Relaxed structures: Ni(111) on AlPO4(10−12) (berlinite structure)

The metal film is strained to fit the substrate, and the learned potential PET-MAD placed it. DFT then relaxed the substrate's upper half and the film's two nearest planes, with the rest of the film rigid.

The substrate's slab alone (18 Al, 72 O and 18 P atoms), relaxed in r2SCAN+rVV10:
108
Lattice="-1.6347 4.6105 0 -26.0071 -9.221 0 0 0 27.8421" pbc="T T F"
O -14.721 -4.508 5.5
O -1.717 0.103 5.5
O -21.67 -4.986 5.698
O -8.666 -0.375 5.698
O -19.645 -3.502 6.207
O -6.642 1.108 6.207
O -25.238 -7.967 6.301
O -12.234 -3.357 6.301
O -16.784 -3.057 6.367
O -3.781 1.554 6.367
O -22.748 -7.723 6.532
P -15.869 -4.277 6.524
O -9.745 -3.112 6.532
P -2.865 0.334 6.524
O -16.803 -5.483 6.6
Al -23.157 -4.339 6.579
O -3.799 -0.872 6.6
Al -10.153 0.272 6.579
O -24.201 -5.73 6.672
O -11.198 -1.119 6.672
Al -13.458 -4.457 6.848
P -20.74 -4.394 6.794
P -7.737 0.216 6.794
Al -0.455 0.153 6.848
P -24.104 -7.215 7.008
Al -18.379 -2.571 6.965
P -11.101 -2.605 7.008
Al -5.375 2.04 6.965
O -21.845 -3.61 7.563
O -8.841 1.001 7.563
O -20.085 -5.428 7.722
O -7.082 -0.817 7.722
O -14.949 -4.064 7.758
O -1.946 0.547 7.758
O -14.3 -1.015 7.93
O -1.296 3.596 7.93
O -24.299 -7.388 8.524
O -11.295 -2.778 8.524
O -18.795 -2.659 8.684
O -5.792 1.951 8.684
Al -20.222 -5.771 9.461
P -14.536 -1.158 9.464
Al -7.218 -1.161 9.461
P -1.533 3.453 9.464
O -16.401 -5.079 9.555
O -23.557 -4.921 9.564
O -3.398 -0.469 9.555
O -10.554 -0.31 9.564
O -21.171 -7.186 9.836
O -8.168 -2.576 9.836
O -15.415 -2.377 9.752
O -2.412 2.233 9.752
Al -24.557 -6.314 9.888
O -13.633 -4.514 9.94
P -18.871 -1.707 9.888
Al -11.553 -1.703 9.888
O -0.629 0.097 9.94
P -5.867 2.903 9.888
O -21.181 -4.484 10.132
O -8.177 0.127 10.132
O -26.196 -5.868 10.174
O -18.665 -5.875 10.187
O -13.192 -1.258 10.174
O -5.661 -1.265 10.187
P -22.608 -3.996 10.342
Al -15.253 -4.011 10.309
P -9.605 0.615 10.342
Al -2.25 0.599 10.309
O -18.284 -2.41 11.122
O -5.281 2.201 11.122
O -24.073 -7.227 11.324
O -11.069 -2.616 11.324
O -23 -4.001 11.821
O -9.997 0.609 11.821
O -15.619 -3.837 12.052
O -2.615 0.773 12.052
O -15.302 -1.325 12.188
O -2.298 3.286 12.188
O -20.385 -3.341 12.32
O -7.381 1.269 12.32
Al -18.655 -3.057 12.735
Al -5.652 1.554 12.735
P -24.331 -7.317 12.838
P -11.328 -2.707 12.838
O -20.806 -5.823 13.039
P -15.732 -2.598 12.962
O -7.803 -1.212 13.039
P -2.729 2.012 12.962
O -25.132 -8.566 13.208
Al -21.315 -7.505 13.199
O -25.177 -6.102 13.238
Al -26.869 -5.681 13.242
O -12.128 -3.955 13.208
Al -8.311 -2.895 13.199
O -12.174 -1.491 13.238
Al -13.865 -1.07 13.242
P -20.603 -4.37 13.479
O -17.166 -2.552 13.503
P -7.6 0.24 13.479
O -4.162 2.059 13.503
O -23.011 -7.323 13.608
O -10.007 -2.713 13.608
O -19.19 -4.214 14.099
O -14.678 -2.492 14.096
O -6.187 0.396 14.099
O -1.675 2.118 14.096
O -21.832 -3.839 14.249
O -8.829 0.771 14.249

The strained film alone (104 Ni atoms), relaxed in r2SCAN+rVV10:
104
Lattice="-1.6347 4.6105 0 -26.0071 -9.221 0 0 0 27.8421" pbc="T T F"
Ni -22.571 -7.248 16.414
Ni -25.012 -6.716 16.414
Ni -18.508 -6.007 16.414
Ni -20.948 -5.475 16.414
Ni -23.389 -4.943 16.414
Ni -14.444 -4.766 16.414
Ni -25.829 -4.411 16.414
Ni -16.884 -4.234 16.414
Ni -19.325 -3.702 16.414
Ni -10.379 -3.524 16.414
Ni -21.765 -3.17 16.414
Ni -12.82 -2.992 16.414
Ni -15.261 -2.46 16.414
Ni -17.702 -1.928 16.414
Ni -8.756 -1.751 16.414
Ni -11.197 -1.219 16.414
Ni -13.637 -0.687 16.414
Ni -4.692 -0.51 16.414
Ni -7.133 0.022 16.414
Ni -9.574 0.554 16.414
Ni -0.628 0.731 16.414
Ni -3.069 1.263 16.414
Ni -5.51 1.795 16.414
Ni -7.95 2.327 16.414
Ni -1.446 3.037 16.414
Ni -3.886 3.569 16.414
Ni -23.934 -7.63 18.399
Ni -26.375 -7.098 18.399
Ni -19.871 -6.389 18.399
Ni -22.311 -5.857 18.399
Ni -24.752 -5.325 18.399
Ni -15.807 -5.148 18.399
Ni -27.192 -4.793 18.399
Ni -18.247 -4.616 18.399
Ni -20.688 -4.084 18.399
Ni -11.743 -3.906 18.399
Ni -23.128 -3.552 18.399
Ni -14.183 -3.374 18.399
Ni -16.624 -2.842 18.399
Ni -7.679 -2.665 18.399
Ni -19.065 -2.31 18.399
Ni -10.119 -2.133 18.399
Ni -12.56 -1.601 18.399
Ni -15.001 -1.069 18.399
Ni -6.055 -0.892 18.399
Ni -8.496 -0.36 18.399
Ni -10.937 0.172 18.399
Ni -1.991 0.35 18.399
Ni -4.432 0.882 18.399
Ni -6.873 1.414 18.399
Ni -2.809 2.655 18.399
Ni -5.249 3.187 18.399
Ni -25.298 -8.013 20.394
Ni -21.234 -6.772 20.394
Ni -23.675 -6.24 20.394
Ni -26.115 -5.708 20.394
Ni -17.17 -5.53 20.394
Ni -19.611 -4.998 20.394
Ni -22.051 -4.466 20.394
Ni -13.106 -4.289 20.394
Ni -24.492 -3.934 20.394
Ni -15.547 -3.757 20.394
Ni -17.987 -3.225 20.394
Ni -9.042 -3.048 20.394
Ni -20.428 -2.693 20.394
Ni -11.483 -2.516 20.394
Ni -13.924 -1.984 20.394
Ni -16.364 -1.452 20.394
Ni -7.419 -1.274 20.394
Ni -9.859 -0.743 20.394
Ni -12.3 -0.211 20.394
Ni -3.355 -0.033 20.394
Ni -5.796 0.499 20.394
Ni -8.236 1.031 20.394
Ni -1.732 1.74 20.394
Ni -4.172 2.272 20.394
Ni -6.613 2.804 20.394
Ni -2.549 4.045 20.394
Ni -22.589 -7.185 22.395
Ni -25.029 -6.653 22.395
Ni -18.525 -5.944 22.395
Ni -20.965 -5.412 22.395
Ni -23.406 -4.88 22.395
Ni -14.461 -4.703 22.395
Ni -25.847 -4.348 22.395
Ni -16.901 -4.171 22.395
Ni -19.342 -3.639 22.395
Ni -10.397 -3.461 22.395
Ni -21.783 -3.107 22.395
Ni -12.837 -2.929 22.395
Ni -15.278 -2.398 22.395
Ni -6.333 -2.22 22.395
Ni -17.719 -1.866 22.395
Ni -8.773 -1.688 22.395
Ni -11.214 -1.156 22.395
Ni -13.655 -0.624 22.395
Ni -4.709 -0.447 22.395
Ni -7.15 0.085 22.395
Ni -9.591 0.617 22.395
Ni -0.645 0.794 22.395
Ni -3.086 1.326 22.395
Ni -5.527 1.858 22.395
Ni -1.463 3.1 22.395
Ni -3.903 3.632 22.395
